Relaxed structures from a DFT study of a recoiling Al atom in Al2O3; corundum structure, bonded to 6 O, 190-atom cell at 0 K, 29° from pointing at a bonded neighbour, on a line that passes 0.2 Å from the Al atom 4.8 Å ahead

They can include metastable forms, forms that only their symmetry keeps from distorting, and reference structures, such as a clean host or a free molecule. Many lattices were held, and may come from another functional. Learned potentials proposed many of the starting structures, and made any amorphous part.

A supercell after a recoil (76 Al and 114 O atoms), relaxed in r2SCAN:
190
Lattice="11.8813 -1.3719 -4.3244 -7.1288 -9.6036 -4.3244 -4.7525 10.9755 -4.3244" pbc="T T T"
Al 0.071 0.096 -11.049
Al -4.692 0.118 -10.663
Al 0.073 -2.636 -10.566
Al 2.437 1.481 -10.562
Al -2.273 1.528 -10.532
O 3.224 5.365 -9.77
O 3.176 -5.273 -9.735
O 0.996 -4.011 -9.729
O -1.529 -2.753 -9.675
O 3.171 -2.741 -9.726
O 0.799 -1.148 -9.728
O -1.412 0.106 -9.74
O 3.364 0.1 -9.727
O -3.908 1.398 -9.656
O 0.785 1.37 -9.73
O 3.177 2.901 -9.744
O -1.553 2.984 -9.714
O 0.985 4.241 -9.716
O -3.97 -1.16 -9.625
O -6.165 0.171 -9.617
Al 0.076 -5.364 -8.88
Al 4.824 -5.382 -8.864
Al -7.065 -1.275 -8.865
Al -2.294 -1.284 -8.874
Al 2.445 -1.263 -8.885
Al -4.667 2.883 -8.859
Al 0.114 2.882 -8.867
Al 4.78 2.885 -8.897
Al 4.85 -8.104 -8.394
Al -2.302 -4.006 -8.401
Al 2.443 -4.009 -8.419
Al -9.438 0.107 -8.408
Al 0.078 0.123 -8.408
Al 4.812 0.13 -8.423
Al -2.29 4.25 -8.397
Al 2.45 4.44 -8.417
Al 4.799 8.206 -8.404
Al -4.671 0.098 -8.223
O 6.44 -2.511 -7.652
O 3.889 -9.505 -7.559
O 1.738 -8.246 -7.559
O 6.479 -8.231 -7.562
O -0.648 -6.643 -7.559
O 4.101 -6.647 -7.566
O -3.21 -5.381 -7.552
O 1.532 -5.384 -7.571
O 6.277 -5.38 -7.563
O -5.401 -4.118 -7.552
O -0.646 -4.121 -7.554
O 4.067 -4.126 -7.603
O -7.789 -2.528 -7.557
O 1.724 -2.516 -7.573
O -10.347 -1.262 -7.563
O -0.833 -1.25 -7.56
O -7.799 -0.004 -7.556
O 1.73 0.012 -7.569
O 6.493 0.038 -7.625
O -10.165 1.589 -7.564
O -0.646 1.599 -7.567
O 4.107 1.592 -7.551
O -7.968 2.839 -7.589
O -3.215 2.878 -7.559
O 1.539 2.892 -7.563
O 6.281 2.866 -7.561
O -5.407 4.123 -7.567
O 4.101 4.121 -7.553
O -3.042 5.718 -7.561
O 6.484 5.709 -7.56
O 6.472 8.231 -7.57
O 3.988 9.77 -7.577
O -3.014 -2.525 -7.545
O -5.609 -1.271 -7.514
O 3.938 -1.254 -7.547
O -3.008 0.011 -7.525
O -5.404 1.608 -7.528
O -0.667 4.122 -7.539
O 1.66 5.695 -7.45
O -0.865 6.963 -7.544
O 1.724 8.441 -7.479
O 3.989 6.989 -7.431
Al -2.291 -6.74 -6.715
Al 2.48 -6.726 -6.712
Al 7.237 -6.744 -6.684
Al -4.667 -2.656 -6.712
Al 4.79 -2.695 -6.739
Al -9.437 -2.64 -6.727
Al 0.082 -2.631 -6.724
Al -7.077 1.488 -6.726
Al -2.278 1.513 -6.729
Al 2.446 1.522 -6.748
Al 7.185 1.52 -6.745
Al -4.692 5.621 -6.723
Al 0.073 5.598 -6.692
Al 4.832 5.599 -6.704
Al 7.23 -1.274 -6.604
Al 2.47 6.937 -6.404
Al 4.82 2.871 -6.252
Al -2.341 -9.493 -6.215
Al -4.669 -5.381 -6.237
Al 0.086 -5.369 -6.236
Al 4.88 -5.335 -6.189
Al -7.07 -1.281 -6.232
Al -2.273 -1.261 -6.237
Al 2.443 -1.238 -6.248
Al -4.688 2.886 -6.233
Al 0.093 2.875 -6.243
Al 9.592 2.858 -6.25
Al -7.104 6.973 -6.211
Al -2.307 6.972 -6.242
O 8.115 -2.432 -5.451
O -3.964 -9.601 -5.407
O -6.323 -8.009 -5.394
O -1.547 -8.03 -5.42
O -3.748 -6.766 -5.412
O 1 -6.747 -5.406
O -6.319 -5.489 -5.4
O -1.558 -5.493 -5.405
O 3.175 -5.474 -5.401
O -3.94 -3.898 -5.396
O 0.811 -3.886 -5.406
O 5.429 -3.815 -5.449
O -6.137 -2.646 -5.401
O -1.375 -2.632 -5.396
O 3.348 -2.57 -5.391
O -3.937 -1.38 -5.433
O 0.801 -1.358 -5.406
O 10.339 -1.358 -5.402
O 5.712 -1.293 -5.379
O 7.931 0.127 -5.363
O -6.338 0.229 -5.431
O -1.553 0.236 -5.409
O 3.181 0.235 -5.409
O -3.75 1.506 -5.435
O 1.001 1.491 -5.404
O 5.766 1.474 -5.393
O 10.506 1.488 -5.405
O 3.189 2.748 -5.387
O 7.941 2.721 -5.397
O -6.337 2.758 -5.401
O -1.568 2.756 -5.396
O -3.943 4.342 -5.394
O 5.572 4.325 -5.394
O -6.12 5.598 -5.407
O -1.389 5.61 -5.388
O 3.386 5.596 -5.377
O -3.95 6.872 -5.401
O 0.809 6.894 -5.395
O -6.343 8.463 -5.402
O -1.568 8.46 -5.407
O -3.756 9.711 -5.406
O 0.785 4.325 -5.346
Al -4.672 0.112 -4.731
Al 2.455 -3.983 -4.568
Al 0.085 0.12 -4.562
Al 4.78 0.134 -4.569
Al 9.663 0.119 -4.571
Al -2.298 4.242 -4.559
Al 2.457 4.245 -4.564
Al -4.678 8.346 -4.558
Al -4.68 -8.116 -4.55
Al -2.294 -4.009 -4.542
Al 7.227 -1.373 -4.319
Al -2.305 -6.747 -4.083
Al 4.864 -2.759 -4.085
Al -4.68 -2.659 -4.066
Al 0.073 -2.626 -4.081
Al -2.271 1.503 -4.109
Al 2.45 1.498 -4.09
Al 7.232 1.539 -4.072
Al -4.689 5.604 -4.088
Al 0.087 5.602 -4.077
O -3.017 -5.275 -3.281
O 4.141 -1.152 -3.253
O 6.414 0.041 -3.257
O -3.189 0.11 -3.343
O -0.846 -3.988 -3.238
O -3.037 -2.714 -3.234
O 1.72 -2.734 -3.242
O -0.645 -1.14 -3.238
O 1.551 0.117 -3.244
O -0.641 1.383 -3.242
O 4.138 1.356 -3.241
O -3.036 2.943 -3.222
O 1.736 2.96 -3.228
O -0.849 4.228 -3.231
O -3.04 5.48 -3.236
Al 2.463 -1.268 -2.414
Al -2.287 -1.242 -2.393
Al 0.089 2.861 -2.398
Al 0.093 0.113 -1.918
